Relaxed crystal structures

PbZrO3 (Amm2), relaxed in r2SCANh:
{"group": "Amm2", "cell": {"a": 4.125, "b": 5.882, "c": 6.011}, "sites": [["Pb", "2a", 0, 0, 0], ["Zr", "2b", 0.5, 0, 0.4401], ["O", "2a", 0, 0, 0.3876], ["O", "4e", 0.5, 0.2342, 0.1506]]}

BaZr2Ti4O13 (C2/m), relaxed in r2SCANh:
{"group": "C2/m", "cell": {"a": 15.63, "b": 3.873, "c": 9.276, "beta": 99.18}, "sites": [["Ba", "2d", 0, 0.5, 0.5], ["Ti", "4i", 0.1098, 0, 0.0946], ["Zr", "4i", 0.1721, 0, 0.4245], ["Ti", "4i", 0.2265, 0, 0.785], ["O", "2a", 0, 0, 0], ["O", "4i", 0.2422, 0, 0.2377], ["O", "4i", 0.0648, 0, 0.2891], ["O", "4i", 0.2953, 0, 0.5772], ["O", "4i", 0.1288, 0, 0.6184], ["O", "4i", 0.3554, 0, 0.8772], ["O", "4i", 0.1695, 0, 0.9282]]}

BaTi6O13 (C2/m), relaxed in r2SCANh:
{"group": "C2/m", "cell": {"a": 15.351, "b": 3.777, "c": 9.056, "beta": 98.99}, "sites": [["Ba", "2d", 0, 0.5, 0.5], ["Ti", "4i", 0.1113, 0, 0.0973], ["Ti", "4i", 0.1754, 0, 0.4307], ["Ti", "4i", 0.2278, 0, 0.7783], ["O", "2a", 0, 0, 0], ["O", "4i", 0.2412, 0, 0.2465], ["O", "4i", 0.0733, 0, 0.3058], ["O", "4i", 0.2987, 0, 0.5692], ["O", "4i", 0.1309, 0, 0.6104], ["O", "4i", 0.3566, 0, 0.8761], ["O", "4i", 0.1696, 0, 0.9259]]}

BaZrSb2O6 (P-3m1), relaxed in r2SCANh:
{"group": "P-3m1", "cell": {"a": 5.862, "c": 7.017}, "sites": [["Ba", "1a", 0, 0, 0], ["Zr", "1b", 0, 0, 0.5], ["Sb", "2d", "1/3", "2/3", 0.2026], ["O", "6i", 0.1614, 0.8386, 0.315]]}

Al2Zr5O13 (P2/m), relaxed in r2SCANh:
{"group": "P2/m", "cell": {"a": 5.49, "b": 9.496, "c": 6.783, "beta": 89.3}, "sites": [["Zr", "1e", 0.5, 0.5, 0], ["Zr", "2i", 0, 0.324, 0], ["Zr", "2j", 0.5, 0.1589, 0], ["Al", "2m", -0.0038, 0, 0.2541], ["O", "1c", 0, 0, 0.5], ["O", "2m", 0.3163, 0, 0.1575], ["O", "4o", 0.8368, 0.155, 0.1565], ["O", "4o", 0.3318, 0.3271, 0.1413], ["O", "2n", 0.8324, 0.5, 0.1401]]}

PbZrO3 (R-3), relaxed in r2SCANh:
{"group": "R-3", "cell": {"a": 5.528, "c": 20.04}, "sites": [["Pb", "6c", 0, 0, 0.1105], ["Zr", "6c", 0, 0, 0.3341], ["O", "18f", 0.3578, 0.0011, 0.0553]]}

ZrSnO3 (R-3), relaxed in r2SCANh:
{"group": "R-3", "cell": {"a": 5.422, "c": 21.448}, "sites": [["Sn", "6c", 0, 0, 0.1019], ["Zr", "6c", 0, 0, 0.3327], ["O", "18f", 0.3409, -0.001, 0.0511]]}

SnO (P4/nmm), relaxed in r2SCANh:
{"group": "P4/nmm", "origin": 1, "cell": {"a": 3.793, "c": 4.961}, "sites": [["O", "2a", 0, 0, 0], ["Sn", "2c", 0, 0.5, 0.2305]]}

TlScZr3Ti4O16 (P1), relaxed in r2SCANh:
{"group": "P1", "cell": {"a": 7.645, "b": 6.26, "c": 8.76, "alpha": 95.12, "beta": 78.77, "gamma": 89.97}, "sites": [["Tl", "1a", -0.3255, 1.226, 0.4872], ["Sc", "1a", 0.9739, 1.0309, 0.1234], ["Zr", "1a", 0.4696, 0.5375, 0.1322], ["Ti", "1a", 0.474, 1.0345, 0.1224], ["Ti", "1a", 0.9677, 0.5352, 0.1312], ["Zr", "1a", 0.2787, 0.2509, 0.8603], ["Zr", "1a", 0.7835, 0.7517, 0.856], ["Ti", "1a", 0.7801, 0.2503, 0.8681], ["Ti", "1a", 0.2811, 0.7539, 0.8623], ["O", "1a", 0.2493, 1.028, 0.0497], ["O", "1a", 0.7311, 1.0212, 0.0447], ["O", "1a", 0.23, 0.5201, 0.0554], ["O", "1a", 0.7444, 0.5291, 0.0483], ["O", "1a", 0.0068, 0.2569, 0.9326], ["O", "1a", 0.5194, 0.2675, 0.9388], ["O", "1a", 0.0233, 0.7622, 0.93], ["O", "1a", 0.5075, 0.7553, 0.9374], ["O", "1a", 0.9281, 0.317, 0.2522], ["O", "1a", 0.936, 0.7784, 0.2493], ["O", "1a", 0.4566, 0.28, 0.2526], ["O", "1a", 0.4509, 0.8242, 0.2512], ["O", "1a", 0.3164, -0.0336, 0.736], ["O", "1a", 0.3166, 0.5062, 0.738], ["O", "1a", 0.8, 0.0099, 0.7342], ["O", "1a", 0.7993, 0.4616, 0.7356]]}

TlScTi7O16 (P1), relaxed in r2SCANh:
{"group": "P1", "cell": {"a": 7.485, "b": 6.01, "c": 8.962, "alpha": 99.16, "beta": 75.69, "gamma": 90}, "sites": [["Tl", "1a", -0.3222, 1.636, 0.4888], ["Sc", "1a", 0.9595, 1.0514, 0.1304], ["Ti", "1a", 0.4653, 0.5475, 0.117], ["Ti", "1a", 0.4655, 1.0482, 0.1186], ["Ti", "1a", 0.9625, 0.5494, 0.1248], ["Ti", "1a", 0.2873, 0.2377, 0.8669], ["Ti", "1a", 0.7906, 0.7396, 0.8695], ["Ti", "1a", 0.7903, 0.2376, 0.865], ["Ti", "1a", 0.2864, 0.74, 0.8695], ["O", "1a", 0.2431, 1.0324, 0.0497], ["O", "1a", 0.728, 1.0311, 0.0445], ["O", "1a", 0.2345, 0.5321, 0.0535], ["O", "1a", 0.734, 0.5309, 0.0478], ["O", "1a", 0.019, 0.2556, 0.9328], ["O", "1a", 0.5194, 0.2579, 0.9316], ["O", "1a", 0.0189, 0.7532, 0.9349], ["O", "1a", 0.519, 0.75, 0.9324], ["O", "1a", 0.9089, 0.3554, 0.2572], ["O", "1a", 0.9092, 0.8066, 0.2568], ["O", "1a", 0.4362, 0.3284, 0.2388], ["O", "1a", 0.4362, 0.8248, 0.2387], ["O", "1a", 0.3271, -0.0415, 0.7463], ["O", "1a", 0.3267, 0.4615, 0.7478], ["O", "1a", 0.8216, -0.043, 0.7438], ["O", "1a", 0.8212, 0.4616, 0.7445]]}

CsZr2Ti3NbO13 (P-1), relaxed in r2SCANh:
{"group": "P-1", "cell": {"a": 10.568, "b": 7.614, "c": 18.669, "alpha": 89.91, "beta": 71.85, "gamma": 100.39}, "sites": [["Cs", "2i", 0.5538, 0.2655, 0.256], ["Cs", "2i", 0.6139, 0.7752, 0.4379], ["Nb", "2i", 0.2383, 0.9337, 0.4107], ["Nb", "2i", 0.2473, 0.4322, 0.4061], ["Ti", "2i", 0.1858, 0.9199, 0.2504], ["Ti", "2i", 0.181, 0.4197, 0.2486], ["Zr", "2i", 0.1525, 0.9131, 0.0892], ["Ti", "2i", 0.1431, 0.4107, 0.0931], ["Ti", "2i", 0.1036, 0.9009, 0.9304], ["Zr", "2i", 0.1084, 0.4007, 0.9315], ["Zr", "2i", 0.0625, 0.8925, 0.7701], ["Ti", "2i", 0.0588, 0.3908, 0.7728], ["Ti", "2i", 0.0115, 0.8794, 0.6125], ["Zr", "2i", 0.0152, 0.3816, 0.6135], ["O", "2i", 0.3949, 0.9818, 0.426], ["O", "2i", 0.4106, 0.4594, 0.4126], ["O", "2i", 0.3103, 0.9539, 0.2966], ["O", "2i", 0.3101, 0.4488, 0.2905], ["O", "2i", 0.2761, 0.945, 0.1501], ["O", "2i", 0.2616, 0.4396, 0.1452], ["O", "2i", 0.2299, 0.932, 0.9768], ["O", "2i", 0.2326, 0.4331, 0.9935], ["O", "2i", 0.1932, 0.918, 0.8308], ["O", "2i", 0.1897, 0.4281, 0.8198], ["O", "2i", 0.1443, 0.9182, 0.6598], ["O", "2i", 0.1477, 0.4073, 0.6746], ["O", "2i", 0.1125, 0.9031, 0.5166], ["O", "2i", 0.1431, 0.4074, 0.5126], ["O", "2i", 0.0443, 0.8917, 0.3662], ["O", "2i", 0.0449, 0.3766, 0.3646], ["O", "2i", 0.0031, 0.8675, 0.2077], ["O", "2i", -0.0023, 0.3806, 0.2113], ["O", "2i", 0.9604, 0.8726, 0.0537], ["O", "2i", 0.96, 0.3581, 0.0509], ["O", "2i", 0.9194, 0.8487, 0.8929], ["O", "2i", 0.9195, 0.3614, 0.8956], ["O", "2i", 0.8756, 0.8456, 0.74], ["O", "2i", 0.8774, 0.3452, 0.7382], ["O", "2i", 0.8137, 0.8299, 0.5962], ["O", "2i", 0.8131, 0.3309, 0.5955]]}

CsZrTiNbO7 (P-1), relaxed in r2SCANh:
{"group": "P-1", "cell": {"a": 10.41, "b": 7.682, "c": 9.526, "alpha": 89.74, "beta": 78.85, "gamma": 101.46}, "sites": [["Cs", "2i", 0.5372, 0.2634, 0.1096], ["Cs", "2i", 0.6065, 0.774, 0.3858], ["Nb", "2i", 0.225, 0.9328, 0.3265], ["Nb", "2i", 0.2265, 0.4304, 0.3211], ["Zr", "2i", 0.1303, 0.9112, 0.0155], ["Ti", "2i", 0.1253, 0.4072, 0.02], ["Ti", "2i", 0.0388, 0.886, 0.7111], ["Zr", "2i", 0.0416, 0.3905, 0.7158], ["O", "2i", 0.3862, 0.9837, 0.3633], ["O", "2i", 0.395, 0.4652, 0.3356], ["O", "2i", 0.2839, 0.9484, 0.1134], ["O", "2i", 0.2688, 0.4474, 0.1017], ["O", "2i", 0.1833, 0.9264, 0.8025], ["O", "2i", 0.1911, 0.4282, 0.8297], ["O", "2i", 0.1196, 0.9096, 0.5302], ["O", "2i", 0.1458, 0.4081, 0.523], ["O", "2i", 0.0157, 0.8847, 0.2458], ["O", "2i", 0.0153, 0.3689, 0.2503], ["O", "2i", 0.9296, 0.8493, 0.9563], ["O", "2i", 0.9299, 0.3634, 0.9519], ["O", "2i", 0.8291, 0.8327, 0.6852], ["O", "2i", 0.831, 0.332, 0.6813]]}

Cs4TlZr7Ti4Nb7O42 (P1), relaxed in r2SCANh:
{"group": "P1", "cell": {"a": 10.429, "b": 11.566, "c": 9.527, "alpha": 89.94, "beta": 80.03, "gamma": 100.5}, "sites": [["Cs", "1a", 0.537, 0.165, 0.11], ["Cs", "1a", 0.4041, 0.1517, 0.6308], ["Cs", "1a", 0.4568, 0.5107, 0.8942], ["Cs", "1a", 0.6137, 0.5163, 0.3869], ["Tl", "1a", 0.5925, 0.8645, 0.4124], ["Nb", "1a", 0.2417, 0.9534, 0.3315], ["Zr", "1a", 0.1416, 0.936, 0.0284], ["Nb", "1a", 0.0447, 0.9197, 0.7188], ["O", "1a", 0.3989, 0.9825, 0.3811], ["O", "1a", 0.2959, 0.9663, 0.1264], ["O", "1a", 0.1915, 0.9504, 0.8131], ["O", "1a", 0.1289, 0.935, 0.537], ["O", "1a", 0.0321, 0.9239, 0.2542], ["O", "1a", 0.9424, 0.8978, 0.9609], ["O", "1a", 0.8408, 0.888, 0.6913], ["Nb", "1a", 0.2378, 0.2837, 0.3339], ["Ti", "1a", 0.1311, 0.2677, 0.0328], ["Zr", "1a", 0.0457, 0.2553, 0.7235], ["O", "1a", 0.4044, 0.3018, 0.3517], ["O", "1a", 0.2747, 0.2889, 0.1151], ["O", "1a", 0.1918, 0.2798, 0.8428], ["O", "1a", 0.1529, 0.2697, 0.5351], ["O", "1a", 0.0267, 0.2428, 0.2617], ["O", "1a", 0.9358, 0.2346, 0.9651], ["O", "1a", 0.8339, 0.2183, 0.6885], ["Nb", "1a", 0.2407, 0.6196, 0.3336], ["Ti", "1a", 0.1295, 0.5997, 0.0349], ["Zr", "1a", 0.0499, 0.5882, 0.7231], ["O", "1a", 0.4042, 0.6533, 0.359], ["O", "1a", 0.2719, 0.6219, 0.1189], ["O", "1a", 0.1915, 0.6041, 0.8458], ["O", "1a", 0.1429, 0.602, 0.5289], ["O", "1a", 0.0246, 0.5836, 0.2582], ["O", "1a", 0.9376, 0.576, 0.9656], ["O", "1a", 0.8326, 0.5543, 0.6989], ["Nb", "1a", 0.7796, 0.0447, 0.6816], ["Zr", "1a", 0.8777, 0.0557, 0.9986], ["Ti", "1a", 0.9733, 0.0752, 0.303], ["O", "1a", 0.6264, 0.0143, 0.6257], ["O", "1a", 0.7295, 0.0376, 0.8892], ["O", "1a", 0.8286, 0.0473, 0.2091], ["O", "1a", 0.8974, 0.0603, 0.482], ["O", "1a", 0.9917, 0.0737, 0.7627], ["O", "1a", 0.0799, 0.0956, 0.0521], ["O", "1a", 0.1829, 0.1073, 0.331], ["Nb", "1a", 0.7734, 0.3781, 0.6872], ["Zr", "1a", 0.8749, 0.3957, 0.9963], ["Zr", "1a", 0.9715, 0.4045, 0.3026], ["O", "1a", 0.6139, 0.3612, 0.6469], ["O", "1a", 0.7208, 0.364, 0.8978], ["O", "1a", 0.8136, 0.3813, 0.203], ["O", "1a", 0.8813, 0.3981, 0.4976], ["O", "1a", 0.9859, 0.4116, 0.7668], ["O", "1a", 0.0746, 0.4237, 0.0625], ["O", "1a", 0.1879, 0.442, 0.3265], ["Nb", "1a", 0.7779, 0.7109, 0.688], ["Ti", "1a", 0.8821, 0.7266, 0.9945], ["Zr", "1a", 0.9722, 0.7437, 0.2983], ["O", "1a", 0.6158, 0.6824, 0.6572], ["O", "1a", 0.7446, 0.705, 0.9023], ["O", "1a", 0.8222, 0.7194, 0.1825], ["O", "1a", 0.8703, 0.7242, 0.4892], ["O", "1a", 0.9969, 0.7511, 0.758], ["O", "1a", 0.0797, 0.7564, 0.0578], ["O", "1a", 0.1831, 0.7794, 0.3288]]}

Rb4TlZr7Ti4Nb7O42 (P1), relaxed in HSE06:
{"group": "P1", "cell": {"a": 10.213, "b": 11.587, "c": 9.469, "alpha": 90.04, "beta": 79.1, "gamma": 100.45}, "sites": [["Rb", "1a", 0.537, 0.165, 0.12], ["Rb", "1a", 0.4067, 0.1631, 0.6393], ["Rb", "1a", 0.4554, 0.5195, 0.9136], ["Rb", "1a", 0.6077, 0.5162, 0.4173], ["Tl", "1a", 0.5892, 0.8662, 0.4325], ["Nb", "1a", 0.2453, 0.9643, 0.3539], ["Nb", "1a", 0.1423, 0.9476, 0.0434], ["Zr", "1a", 0.0379, 0.9305, 0.7409], ["O", "1a", 0.4146, 0.9981, 0.3759], ["O", "1a", 0.2905, 0.9772, 0.1286], ["O", "1a", 0.2012, 0.9634, 0.8484], ["O", "1a", 0.1494, 0.9517, 0.5488], ["O", "1a", 0.0342, 0.9304, 0.2741], ["O", "1a", 0.9401, 0.9144, 0.9868], ["O", "1a", 0.825, 0.896, 0.7224], ["Nb", "1a", 0.2469, 0.2972, 0.3479], ["Ti", "1a", 0.1349, 0.2804, 0.0482], ["Zr", "1a", 0.0441, 0.2653, 0.7431], ["O", "1a", 0.4155, 0.3139, 0.3672], ["O", "1a", 0.2821, 0.3018, 0.1286], ["O", "1a", 0.1967, 0.2897, 0.8575], ["O", "1a", 0.1521, 0.2771, 0.5493], ["O", "1a", 0.0307, 0.2622, 0.2779], ["O", "1a", 0.9364, 0.2429, 0.9919], ["O", "1a", 0.8248, 0.2296, 0.72], ["Nb", "1a", 0.2507, 0.6321, 0.3481], ["Ti", "1a", 0.1352, 0.6117, 0.0495], ["Zr", "1a", 0.0491, 0.5986, 0.7421], ["O", "1a", 0.4176, 0.6625, 0.3738], ["O", "1a", 0.2811, 0.6319, 0.132], ["O", "1a", 0.1972, 0.6149, 0.8601], ["O", "1a", 0.1461, 0.6163, 0.5446], ["O", "1a", 0.0312, 0.5971, 0.2763], ["O", "1a", 0.9384, 0.5875, 0.9919], ["O", "1a", 0.8276, 0.5632, 0.7232], ["Nb", "1a", 0.7682, 0.0552, 0.7153], ["Ti", "1a", 0.881, 0.0706, 1.0147], ["Zr", "1a", 0.9701, 0.0872, 0.3207], ["O", "1a", 0.6042, 0.0302, 0.6827], ["O", "1a", 0.7354, 0.0518, 0.9324], ["O", "1a", 0.8195, 0.06, 0.2059], ["O", "1a", 0.8733, 0.0667, 0.5174], ["O", "1a", 0.9882, 0.0894, 0.7882], ["O", "1a", 0.0821, 0.1024, 0.0739], ["O", "1a", 0.191, 0.1206, 0.3402], ["Nb", "1a", 0.7659, 0.3873, 0.7147], ["Zr", "1a", 0.8736, 0.4061, 1.021], ["Zr", "1a", 0.9742, 0.4207, 0.326], ["O", "1a", 0.6037, 0.3694, 0.6743], ["O", "1a", 0.7142, 0.3768, 0.9271], ["O", "1a", 0.8132, 0.3985, 0.2303], ["O", "1a", 0.8798, 0.4074, 0.5229], ["O", "1a", 0.9851, 0.4223, 0.7902], ["O", "1a", 0.0799, 0.4364, 0.0781], ["O", "1a", 0.1974, 0.4554, 0.3445], ["Nb", "1a", 0.7711, 0.7189, 0.7154], ["Ti", "1a", 0.8793, 0.7393, 1.0155], ["Zr", "1a", 0.9737, 0.7533, 0.3205], ["O", "1a", 0.6073, 0.6834, 0.683], ["O", "1a", 0.7357, 0.7127, 0.932], ["O", "1a", 0.8223, 0.7302, 0.208], ["O", "1a", 0.8732, 0.7383, 0.5159], ["O", "1a", 0.9907, 0.756, 0.7876], ["O", "1a", 0.0866, 0.7748, 0.0725], ["O", "1a", 0.195, 0.7915, 0.3398]]}

Cs4TlZr7Ti4Nb7O42 (P1), relaxed in HSE06:
{"group": "P1", "cell": {"a": 10.534, "b": 11.587, "c": 9.506, "alpha": 89.97, "beta": 80.23, "gamma": 100.15}, "sites": [["Cs", "1a", 0.54, 0.162, 0.112], ["Cs", "1a", 0.3933, 0.1699, 0.631], ["Cs", "1a", 0.4502, 0.5322, 0.8935], ["Cs", "1a", 0.6001, 0.526, 0.3777], ["Tl", "1a", 0.5581, 0.8652, 0.4377], ["Nb", "1a", 0.2272, 0.9663, 0.3262], ["Zr", "1a", 0.1281, 0.9501, 0.0201], ["Nb", "1a", 0.0309, 0.9352, 0.7136], ["O", "1a", 0.3801, 0.9943, 0.381], ["O", "1a", 0.2801, 0.98, 0.1225], ["O", "1a", 0.178, 0.9634, 0.8056], ["O", "1a", 0.11, 0.9486, 0.5302], ["O", "1a", 0.0217, 0.9336, 0.2461], ["O", "1a", 0.9325, 0.9186, 0.9552], ["O", "1a", 0.8286, 0.9027, 0.6907], ["Nb", "1a", 0.2261, 0.2991, 0.3271], ["Ti", "1a", 0.1188, 0.2831, 0.0247], ["Zr", "1a", 0.033, 0.2694, 0.7173], ["O", "1a", 0.3893, 0.3153, 0.3484], ["O", "1a", 0.2596, 0.3025, 0.1104], ["O", "1a", 0.1791, 0.2934, 0.8356], ["O", "1a", 0.1361, 0.2831, 0.527], ["O", "1a", 0.0175, 0.2651, 0.2537], ["O", "1a", 0.928, 0.2466, 0.9587], ["O", "1a", 0.8214, 0.2339, 0.6889], ["Nb", "1a", 0.228, 0.6339, 0.3288], ["Ti", "1a", 0.1177, 0.6146, 0.027], ["Zr", "1a", 0.037, 0.6031, 0.7177], ["O", "1a", 0.3893, 0.6664, 0.3566], ["O", "1a", 0.2577, 0.6365, 0.1143], ["O", "1a", 0.1791, 0.6193, 0.8391], ["O", "1a", 0.1298, 0.6169, 0.5236], ["O", "1a", 0.0157, 0.5993, 0.2528], ["O", "1a", 0.9282, 0.5912, 0.96], ["O", "1a", 0.824, 0.5703, 0.6916], ["Nb", "1a", 0.7675, 0.0604, 0.6824], ["Ti", "1a", 0.8769, 0.0744, 0.9858], ["Zr", "1a", 0.9588, 0.0903, 0.2931], ["O", "1a", 0.6067, 0.0297, 0.653], ["O", "1a", 0.7384, 0.0557, 0.8968], ["O", "1a", 0.8141, 0.0653, 0.1729], ["O", "1a", 0.8607, 0.0712, 0.4848], ["O", "1a", 0.9833, 0.0894, 0.7533], ["O", "1a", 0.0671, 0.1103, 0.0488], ["O", "1a", 0.1691, 0.1215, 0.3262], ["Nb", "1a", 0.7643, 0.3939, 0.6827], ["Zr", "1a", 0.8676, 0.4098, 0.9899], ["Zr", "1a", 0.9618, 0.4232, 0.2983], ["O", "1a", 0.6071, 0.3775, 0.6415], ["O", "1a", 0.7144, 0.3827, 0.8927], ["O", "1a", 0.8073, 0.3993, 0.197], ["O", "1a", 0.8706, 0.4112, 0.4926], ["O", "1a", 0.9756, 0.4267, 0.7613], ["O", "1a", 0.0641, 0.4394, 0.0543], ["O", "1a", 0.178, 0.4578, 0.3219], ["Nb", "1a", 0.7699, 0.7268, 0.6828], ["Ti", "1a", 0.8739, 0.7447, 0.9879], ["Zr", "1a", 0.9614, 0.7567, 0.2931], ["O", "1a", 0.6091, 0.6995, 0.6525], ["O", "1a", 0.7374, 0.72, 0.8969], ["O", "1a", 0.8151, 0.7348, 0.1758], ["O", "1a", 0.86, 0.7412, 0.4836], ["O", "1a", 0.985, 0.7663, 0.7537], ["O", "1a", 0.0682, 0.7714, 0.0495], ["O", "1a", 0.1712, 0.7932, 0.3245]]}

CsZr2Ti3NbO13 (P21/m), relaxed in HSE06:
{"group": "P2_1/m", "cell": {"a": 13.732, "b": 3.834, "c": 18.215, "beta": 37.09}, "sites": [["Cs", "2e", 0.4076, 0.75, 0.4074], ["Nb", "2e", 0.3251, 0.25, 0.2619], ["Ti", "2e", 0.2523, 0.25, 0.1309], ["Zr", "2e", 0.2144, 0.25, -0.018], ["Ti", "2e", 0.0985, 0.25, 0.8858], ["Ti", "2e", 0.0264, 0.25, 0.7657], ["Zr", "2e", -0.0155, 0.25, 0.6179], ["O", "2e", 0.5011, 0.25, 0.2101], ["O", "2e", 0.3948, 0.25, 0.1184], ["O", "2e", 0.3565, 0.25, -0.0171], ["O", "2e", 0.272, 0.25, 0.8394], ["O", "2e", 0.1843, 0.25, 0.7425], ["O", "2e", 0.1392, 0.25, 0.6148], ["O", "2e", 0.1585, 0.25, 0.4421], ["O", "2e", 0.0838, 0.25, 0.3268], ["O", "2e", 0.0386, 0.25, 0.1871], ["O", "2e", 0.968, 0.25, 0.0662], ["O", "2e", 0.8738, 0.25, 0.9588], ["O", "2e", 0.8215, 0.25, 0.823], ["O", "2e", 0.7447, 0.25, 0.7073]]}

CsZr2Ti3NbO13 (P-1), relaxed in r2SCANh:
{"group": "P-1", "cell": {"a": 10.67, "b": 7.67, "c": 18.33, "alpha": 90.01, "beta": 69.67, "gamma": 100.36}, "sites": [["Cs", "2i", 0.5678, 0.2668, 0.1874], ["Cs", "2i", 0.623, 0.7812, 0.4324], ["Nb", "2i", 0.2634, 0.9412, 0.401], ["Nb", "2i", 0.2635, 0.4408, 0.4008], ["Ti", "2i", 0.2035, 0.9254, 0.24], ["Ti", "2i", 0.2033, 0.4265, 0.2396], ["Zr", "2i", 0.1646, 0.9162, 0.0796], ["Zr", "2i", 0.1643, 0.4162, 0.0794], ["Ti", "2i", 0.0914, 0.8983, 0.9286], ["Ti", "2i", 0.0916, 0.3975, 0.929], ["Ti", "2i", 0.0358, 0.8842, 0.7746], ["Ti", "2i", 0.0361, 0.3839, 0.7752], ["Zr", "2i", -0.0033, 0.8739, 0.6123], ["Zr", "2i", -0.003, 0.3744, 0.6123], ["O", "2i", 0.4152, 0.9851, 0.4183], ["O", "2i", 0.4146, 0.4729, 0.4189], ["O", "2i", 0.3304, 0.963, 0.2829], ["O", "2i", 0.3299, 0.4522, 0.2832], ["O", "2i", 0.2952, 0.9537, 0.1349], ["O", "2i", 0.2953, 0.444, 0.1348], ["O", "2i", 0.2327, 0.9256, 0.9621], ["O", "2i", 0.2334, 0.4409, 0.9619], ["O", "2i", 0.1642, 0.9097, 0.8237], ["O", "2i", 0.1645, 0.4225, 0.8237], ["O", "2i", 0.127, 0.9125, 0.674], ["O", "2i", 0.1263, 0.4008, 0.6742], ["O", "2i", 0.1281, 0.911, 0.5073], ["O", "2i", 0.1263, 0.4029, 0.5069], ["O", "2i", 0.0649, 0.891, 0.3594], ["O", "2i", 0.0639, 0.3913, 0.3592], ["O", "2i", 0.0202, 0.8801, 0.2044], ["O", "2i", 0.0212, 0.3803, 0.2055], ["O", "2i", 0.9649, 0.8662, 0.0522], ["O", "2i", 0.9673, 0.3669, 0.0516], ["O", "2i", 0.9027, 0.8507, 0.904], ["O", "2i", 0.903, 0.3507, 0.9024], ["O", "2i", 0.8577, 0.8395, 0.7484], ["O", "2i", 0.8559, 0.3388, 0.749], ["O", "2i", 0.7921, 0.8229, 0.6031], ["O", "2i", 0.7905, 0.3225, 0.6031]]}
